Relaxed structures: GaN/In0.125Ga0.875N on GaN(0001)

Each layer is strained to the substrate's lattice, and an alloy is one quasirandom cell.

A superlattice of the two layers (Ga45In3N48), relaxed in r2SCAN:
96
Lattice="6.364 0 0 -3.182 5.5114 0 0 0 31.412" pbc="T T T"
N 3.182 1.831 0.632
N 0 1.816 0.652
N -1.603 4.587 0.665
N 1.603 4.587 0.665
Ga 1.593 0.913 1.297
Ga 4.771 0.913 1.297
Ga 0 3.663 1.277
Ga 3.182 3.66 1.307
N 1.594 0.914 3.246
N 4.771 0.914 3.246
N 0 3.668 3.234
N 3.182 3.665 3.252
Ga 0 1.833 3.883
Ga 3.182 1.83 3.894
Ga -1.588 4.587 3.883
Ga 1.589 4.587 3.883
N 0 1.835 5.834
N 3.182 1.834 5.842
N -1.59 4.59 5.834
N 1.59 4.59 5.834
Ga 1.589 0.915 6.478
Ga 4.775 0.915 6.478
Ga 0 3.672 6.478
Ga 3.182 3.674 6.477
N 1.589 0.918 8.428
N 4.775 0.918 8.428
N 0 3.675 8.428
N 3.182 3.677 8.428
Ga 0 1.839 9.072
Ga 3.182 1.838 9.063
Ga -1.59 4.593 9.072
Ga 1.59 4.593 9.072
N 0 1.842 11.024
N 3.182 1.84 11.01
N -1.59 4.595 11.023
N 1.59 4.595 11.023
Ga 1.596 0.924 11.657
Ga 4.768 0.924 11.657
Ga 0 3.678 11.673
Ga 3.182 3.673 11.659
N 1.599 0.928 13.603
N 4.765 0.928 13.603
N 0 3.678 13.634
N 3.182 3.669 13.604
Ga 0 1.824 14.243
Ga -1.606 4.606 14.245
Ga 1.606 4.607 14.245
Ga 3.182 1.841 14.273
N 0 1.733 16.176
N 3.182 1.84 16.242
N -1.683 4.651 16.178
N 1.683 4.651 16.178
Ga 1.581 0.919 16.883
Ga 4.783 0.919 16.883
In 0 3.678 16.92
Ga 3.182 3.687 16.879
N 3.182 3.682 18.844
N 1.585 0.921 18.857
N 4.779 0.921 18.857
N 0 3.676 19.033
Ga 3.182 1.845 19.495
Ga -1.612 4.604 19.548
Ga 1.612 4.604 19.548
Ga 0 1.822 19.566
N 3.182 1.85 21.449
N 0 1.833 21.524
N -1.608 4.598 21.492
N 1.607 4.598 21.492
Ga 1.613 0.92 22.124
Ga 4.751 0.92 22.124
Ga 0 3.697 22.118
Ga 3.182 3.669 22.15
N 1.694 0.876 24.053
N 4.67 0.876 24.053
N 3.182 3.665 24.113
N 0 3.784 24.067
Ga -1.596 4.608 24.746
Ga 1.596 4.608 24.746
In 0 1.828 24.795
Ga 3.182 1.831 24.787
N -1.683 4.651 26.698
N 1.684 4.651 26.698
N 3.182 1.832 26.778
N 0 1.737 26.896
Ga 3.182 3.683 27.417
Ga 1.6 0.902 27.472
Ga 4.764 0.902 27.472
In 0 3.713 27.507
N 1.599 0.898 29.439
N 4.765 0.898 29.439
N 3.182 3.668 29.405
N 0 3.668 29.614
Ga 0 1.803 30.112
Ga 3.182 1.831 30.083
Ga -1.612 4.588 30.133
Ga 1.612 4.588 30.133
